Relaxed structures from a DFT study of SiHOC(CH3)(CHC(CH3)(O)) adsorbed on Si-terminated MnP-type RhSi(011) (axes b < a < c)

They can include metastable forms and reference structures, such as a clean host or a free molecule. Learned potentials proposed many of the starting structures, and made any amorphous part.

A slab (C5H8O2Rh48Si49), relaxed in rev-vdW-DF2 with the first 48 atoms held:
112
Lattice="13.2151 0 0 -5.5688 11.9845 0 0 0 25" pbc="T T F"
Si 12.645 1.027 6
Si 5.431 1.414 6
Si 7.949 4.023 6
Si 0.735 4.41 6
Si 3.253 7.019 6
Si 9.255 7.406 6
Si -1.443 10.016 6
Si 4.559 10.403 6
Rh 10.353 0.718 6.726
Rh 1.421 2.201 6.726
Rh 5.657 3.714 6.726
Rh 9.94 5.197 6.726
Rh 0.961 6.71 6.726
Rh 5.244 8.194 6.726
Rh -3.735 9.707 6.726
Rh 0.548 11.19 6.726
Rh 3.475 0.243 6.992
Rh 7.711 1.756 6.992
Rh -1.221 3.239 6.992
Rh 3.015 4.752 6.992
Rh 7.298 6.235 6.992
Rh -1.681 7.748 6.992
Rh 2.602 9.231 6.992
Rh 6.838 10.744 6.992
Si 3.701 2.543 7.718
Si 9.702 2.93 7.718
Si -0.995 5.539 7.718
Si 5.006 5.926 7.718
Si 7.524 8.535 7.718
Si 0.31 8.922 7.718
Si 2.828 11.531 7.718
Si -4.386 11.918 7.718
Si 0.161 2.173 8.795
Si 6.162 2.559 8.795
Si 8.68 5.169 8.795
Si 1.466 5.556 8.795
Si 3.984 8.165 8.795
Si -3.23 8.552 8.795
Si -0.712 11.161 8.795
Si 5.289 11.548 8.795
Rh 6.848 0.35 9.521
Rh 11.084 1.863 9.521
Rh 2.152 3.346 9.521
Rh 6.388 4.859 9.521
Rh -2.544 6.343 9.521
Rh 1.692 7.856 9.521
Rh 5.975 9.339 9.521
Rh -3.004 10.852 9.521
Rh 4.224 1.391 9.726
Rh 8.443 2.924 9.733
Rh -0.474 4.39 9.74
Rh 3.745 5.916 9.735
Rh 8.045 7.375 9.716
Rh -0.952 8.919 9.732
Rh 7.569 11.902 9.721
Rh 3.36 10.408 9.769
Si 8.281 9.687 10.445
Si 9.125 0.722 10.461
Si 1.937 1.071 10.482
Si 4.431 3.7 10.491
Si 10.45 4.081 10.49
Si -0.274 6.707 10.473
Si 5.764 7.074 10.484
Si 1.054 10.07 10.483
Si 11.71 0.828 11.593
Si 5.601 0.451 11.669
Si 0.925 3.451 11.677
Si 7.006 3.777 11.673
Si 9.417 6.439 11.662
Si 2.303 6.763 11.664
Si 4.748 9.384 11.653
Si -2.448 9.802 11.715
Rh 7.737 1.539 12.245
Rh 7.112 6.152 12.245
Rh -1.705 7.574 12.241
Rh 6.779 10.588 12.21
Rh 3.302 0.164 12.253
Rh -1.382 3.157 12.288
Rh 3.015 4.553 12.274
Rh 2.433 9.141 12.261
Rh 8.781 8.602 12.424
Rh 0.701 1.144 12.478
Rh 5.026 2.627 12.506
Rh 9.232 4.153 12.508
Rh 0.302 5.63 12.489
Rh 4.521 7.142 12.46
Rh -0.176 10.143 12.495
Rh 4.169 11.564 12.601
Si 9.934 1.94 13.039
Si -1.995 5.346 13.042
Si 0.53 7.934 13.027
Si 2.705 2.309 13.061
Si 5.247 4.943 13.068
Si 1.828 11.302 13.061
Si -4.205 10.915 13.247
Si 6.519 8.33 13.268
Si 5.977 11.291 14.259
O -4.207 10.702 14.928
H 11.826 0.559 15.029
H -2.045 9.177 15.132
C 6.528 8.771 15.186
C -4.157 9.408 15.418
O 6.102 10.128 15.429
C 7.986 8.577 15.518
H 4.588 7.974 15.716
H 5.922 6.8 15.868
H 8.215 7.589 15.926
C -2.797 9.05 15.929
C 5.639 7.853 16.016
H -2.757 8.016 16.296
H -2.521 9.735 16.747
H 5.736 8.098 17.086

A slab (C5H8O2Rh48Si49), relaxed in rev-vdW-DF2 with the first 48 atoms held:
112
Lattice="13.2151 0 0 -5.5688 11.9845 0 0 0 25" pbc="T T F"
Si 12.645 1.027 6
Si 5.431 1.414 6
Si 7.949 4.023 6
Si 0.735 4.41 6
Si 3.253 7.019 6
Si 9.255 7.406 6
Si -1.443 10.016 6
Si 4.559 10.403 6
Rh 10.353 0.718 6.726
Rh 1.421 2.201 6.726
Rh 5.657 3.714 6.726
Rh 9.94 5.197 6.726
Rh 0.961 6.71 6.726
Rh 5.244 8.194 6.726
Rh -3.735 9.707 6.726
Rh 0.548 11.19 6.726
Rh 3.475 0.243 6.992
Rh 7.711 1.756 6.992
Rh -1.221 3.239 6.992
Rh 3.015 4.752 6.992
Rh 7.298 6.235 6.992
Rh -1.681 7.748 6.992
Rh 2.602 9.231 6.992
Rh 6.838 10.744 6.992
Si 3.701 2.543 7.718
Si 9.702 2.93 7.718
Si -0.995 5.539 7.718
Si 5.006 5.926 7.718
Si 7.524 8.535 7.718
Si 0.31 8.922 7.718
Si 2.828 11.531 7.718
Si -4.386 11.918 7.718
Si 0.161 2.173 8.795
Si 6.162 2.559 8.795
Si 8.68 5.169 8.795
Si 1.466 5.556 8.795
Si 3.984 8.165 8.795
Si -3.23 8.552 8.795
Si -0.712 11.161 8.795
Si 5.289 11.548 8.795
Rh 6.848 0.35 9.521
Rh 11.084 1.863 9.521
Rh 2.152 3.346 9.521
Rh 6.388 4.859 9.521
Rh -2.544 6.343 9.521
Rh 1.692 7.856 9.521
Rh 5.975 9.339 9.521
Rh -3.004 10.852 9.521
Rh 4.23 1.403 9.739
Rh -0.464 4.386 9.734
Rh 3.74 5.934 9.694
Rh 8.044 7.385 9.725
Rh -0.949 8.918 9.737
Rh 3.352 10.384 9.731
Rh 7.571 11.912 9.736
Rh 8.436 2.905 9.774
Si 4.419 3.753 10.378
Si 9.13 0.7 10.483
Si 1.936 1.08 10.527
Si 10.458 4.079 10.474
Si -0.269 6.696 10.472
Si 5.751 7.07 10.492
Si 8.248 9.698 10.489
Si 1.069 10.055 10.466
Si 5.595 0.379 11.605
Si 11.716 0.793 11.68
Si 0.974 3.414 11.727
Si 6.947 3.814 11.679
Si 9.42 6.457 11.662
Si 2.326 6.749 11.657
Si 4.745 9.437 11.683
Si -2.404 9.79 11.678
Rh 3.052 4.539 12.133
Rh 7.13 6.141 12.231
Rh 2.448 9.126 12.246
Rh 3.295 0.15 12.305
Rh -1.375 3.161 12.261
Rh -1.683 7.563 12.25
Rh 6.824 10.562 12.266
Rh 4.973 2.517 12.37
Rh 0.726 1.178 12.527
Rh 7.613 1.597 12.466
Rh 9.218 4.151 12.471
Rh 0.323 5.609 12.482
Rh 4.534 7.109 12.495
Rh 8.825 8.627 12.504
Rh -0.155 10.117 12.484
Rh 4.111 11.645 12.508
Si 9.933 1.962 13.04
Si -1.994 5.333 13.019
Si 0.552 7.903 13.031
Si 1.838 11.272 13.046
Si 6.523 8.289 13.057
Si -4.158 10.935 13.079
Si 2.784 2.362 13.325
Si 5.194 4.863 13.285
Si 6.051 1.924 14.331
O 2.839 2.593 14.995
H 5.873 0.7 15.181
C 5.385 4.458 15.21
H 0.808 4.298 15.329
O 5.907 3.127 15.451
H 7.338 5.359 15.479
C 2.873 3.833 15.604
C 3.975 4.61 15.722
H 5.98 6.468 15.786
C 6.328 5.431 15.907
C 1.539 4.222 16.155
H 3.801 5.554 16.246
H 1.578 5.182 16.684
H 1.167 3.443 16.839
H 6.375 5.198 16.983

A slab (C5H8O2Rh48Si49), relaxed in rev-vdW-DF2 with the first 48 atoms held:
112
Lattice="13.2151 0 0 -5.5688 11.9845 0 0 0 25" pbc="T T F"
Si 12.645 1.027 6
Si 5.431 1.414 6
Si 7.949 4.023 6
Si 0.735 4.41 6
Si 3.253 7.019 6
Si 9.255 7.406 6
Si -1.443 10.016 6
Si 4.559 10.403 6
Rh 10.353 0.718 6.726
Rh 1.421 2.201 6.726
Rh 5.657 3.714 6.726
Rh 9.94 5.197 6.726
Rh 0.961 6.71 6.726
Rh 5.244 8.194 6.726
Rh -3.735 9.707 6.726
Rh 0.548 11.19 6.726
Rh 3.475 0.243 6.992
Rh 7.711 1.756 6.992
Rh -1.221 3.239 6.992
Rh 3.015 4.752 6.992
Rh 7.298 6.235 6.992
Rh -1.681 7.748 6.992
Rh 2.602 9.231 6.992
Rh 6.838 10.744 6.992
Si 3.701 2.543 7.718
Si 9.702 2.93 7.718
Si -0.995 5.539 7.718
Si 5.006 5.926 7.718
Si 7.524 8.535 7.718
Si 0.31 8.922 7.718
Si 2.828 11.531 7.718
Si -4.386 11.918 7.718
Si 0.161 2.173 8.795
Si 6.162 2.559 8.795
Si 8.68 5.169 8.795
Si 1.466 5.556 8.795
Si 3.984 8.165 8.795
Si -3.23 8.552 8.795
Si -0.712 11.161 8.795
Si 5.289 11.548 8.795
Rh 6.848 0.35 9.521
Rh 11.084 1.863 9.521
Rh 2.152 3.346 9.521
Rh 6.388 4.859 9.521
Rh -2.544 6.343 9.521
Rh 1.692 7.856 9.521
Rh 5.975 9.339 9.521
Rh -3.004 10.852 9.521
Rh -0.47 4.389 9.734
Rh 3.744 5.921 9.731
Rh 8.045 7.385 9.739
Rh -0.952 8.922 9.741
Rh 3.35 10.378 9.704
Rh 7.569 11.91 9.732
Rh 4.235 1.42 9.768
Rh 8.442 2.908 9.75
Si 4.43 3.724 10.45
Si 9.135 0.688 10.451
Si 1.928 1.084 10.486
Si 10.458 4.078 10.479
Si -0.251 6.698 10.507
Si 5.751 7.075 10.483
Si 8.242 9.697 10.47
Si 1.06 10.073 10.477
Si 5.624 0.37 11.645
Si 7.013 3.795 11.625
Si 11.694 0.79 11.662
Si 0.918 3.459 11.675
Si 9.444 6.438 11.667
Si 2.278 6.782 11.708
Si 4.717 9.44 11.651
Si -2.417 9.739 11.653
Rh 3.045 4.537 12.24
Rh -1.683 7.519 12.239
Rh 2.42 9.141 12.178
Rh 6.815 10.563 12.247
Rh 3.293 0.14 12.257
Rh 7.636 1.571 12.318
Rh -1.382 3.157 12.271
Rh 7.133 6.14 12.275
Rh 0.705 1.161 12.505
Rh 9.23 4.141 12.487
Rh 0.343 5.64 12.526
Rh 4.527 7.138 12.495
Rh 8.814 8.613 12.484
Rh -0.23 10.094 12.458
Rh 4.106 11.619 12.47
Rh 5.027 2.555 12.598
Si 9.932 1.922 13.034
Si 5.24 4.927 13.035
Si 6.512 8.327 13.032
Si -4.176 10.923 13.029
Si 2.707 2.313 13.062
Si -1.978 5.329 13.061
Si 1.849 11.227 13.225
Si 0.566 7.966 13.295
Si 6.61 2.032 14.353
H -2.218 8.068 14.905
O 0.464 8.276 14.989
C -0.16 10.635 14.997
C 1.182 11.346 15.04
C -0.462 9.297 15.127
H -1.004 11.312 15.155
H 6.921 3.154 15.294
O 6.501 0.744 15.399
C -1.811 8.839 15.58
H -2.523 9.671 15.65
H 2.363 9.715 15.841
C 2.147 10.768 16.068
H 3.09 11.335 16.057
H -1.702 8.378 16.577
H 1.705 10.832 17.075

A slab (C5H8O2Rh48Si49), relaxed in rev-vdW-DF2 with the first 48 atoms held:
112
Lattice="13.2151 0 0 -5.5688 11.9845 0 0 0 25" pbc="T T F"
Si 12.645 1.027 6
Si 5.431 1.414 6
Si 7.949 4.023 6
Si 0.735 4.41 6
Si 3.253 7.019 6
Si 9.255 7.406 6
Si -1.443 10.016 6
Si 4.559 10.403 6
Rh 10.353 0.718 6.726
Rh 1.421 2.201 6.726
Rh 5.657 3.714 6.726
Rh 9.94 5.197 6.726
Rh 0.961 6.71 6.726
Rh 5.244 8.194 6.726
Rh -3.735 9.707 6.726
Rh 0.548 11.19 6.726
Rh 3.475 0.243 6.992
Rh 7.711 1.756 6.992
Rh -1.221 3.239 6.992
Rh 3.015 4.752 6.992
Rh 7.298 6.235 6.992
Rh -1.681 7.748 6.992
Rh 2.602 9.231 6.992
Rh 6.838 10.744 6.992
Si 3.701 2.543 7.718
Si 9.702 2.93 7.718
Si -0.995 5.539 7.718
Si 5.006 5.926 7.718
Si 7.524 8.535 7.718
Si 0.31 8.922 7.718
Si 2.828 11.531 7.718
Si -4.386 11.918 7.718
Si 0.161 2.173 8.795
Si 6.162 2.559 8.795
Si 8.68 5.169 8.795
Si 1.466 5.556 8.795
Si 3.984 8.165 8.795
Si -3.23 8.552 8.795
Si -0.712 11.161 8.795
Si 5.289 11.548 8.795
Rh 6.848 0.35 9.521
Rh 11.084 1.863 9.521
Rh 2.152 3.346 9.521
Rh 6.388 4.859 9.521
Rh -2.544 6.343 9.521
Rh 1.692 7.856 9.521
Rh 5.975 9.339 9.521
Rh -3.004 10.852 9.521
Rh 4.228 1.395 9.729
Rh 8.438 2.917 9.714
Rh -0.475 4.388 9.731
Rh 3.745 5.922 9.731
Rh 8.049 7.392 9.735
Rh -0.956 8.911 9.725
Rh 3.355 10.388 9.744
Rh 7.565 11.905 9.74
Si 9.124 0.71 10.474
Si 1.93 1.086 10.472
Si 4.427 3.706 10.47
Si 10.444 4.077 10.486
Si -0.249 6.701 10.496
Si 5.753 7.069 10.469
Si 8.246 9.701 10.493
Si 1.064 10.076 10.474
Si 4.765 9.467 11.609
Si 5.64 0.431 11.673
Si 11.673 0.773 11.687
Si 0.908 3.466 11.668
Si 7.019 3.784 11.652
Si 9.45 6.448 11.673
Si 2.274 6.822 11.7
Si -2.39 9.758 11.654
Rh 3.319 0.156 12.237
Rh 7.722 1.578 12.206
Rh 3.017 4.579 12.246
Rh 7.137 6.152 12.249
Rh -1.666 7.547 12.234
Rh -1.395 3.144 12.259
Rh 2.49 9.127 12.325
Rh 6.835 10.57 12.302
Rh -0.169 10.108 12.422
Rh 0.715 1.164 12.485
Rh 5.022 2.626 12.482
Rh 9.24 4.158 12.508
Rh 0.335 5.645 12.505
Rh 4.538 7.156 12.491
Rh 8.842 8.627 12.508
Rh 4.095 11.568 12.607
Si 2.717 2.343 13.014
Si 5.242 4.936 13.024
Si 6.545 8.319 13.024
Si -4.145 10.94 13.037
Si 9.909 1.915 13.077
Si -1.968 5.336 13.057
Si 0.566 7.957 13.313
Si 1.73 11.404 13.257
Si 3.637 9.758 14.277
O 0.559 8.121 15.003
H 4.733 9.074 15.031
H -2.135 8.282 15.066
C 1.531 11.117 15.185
C -0.223 9.188 15.419
C 0.191 10.482 15.44
O 2.632 10.239 15.523
H 6.463 1.134 15.742
H 8.227 0.883 15.781
H -0.569 11.192 15.78
C -1.58 8.77 15.889
C 7.257 0.414 15.996
H -2.165 9.621 16.26
H -1.477 8.023 16.693
H 7.205 0.187 17.073
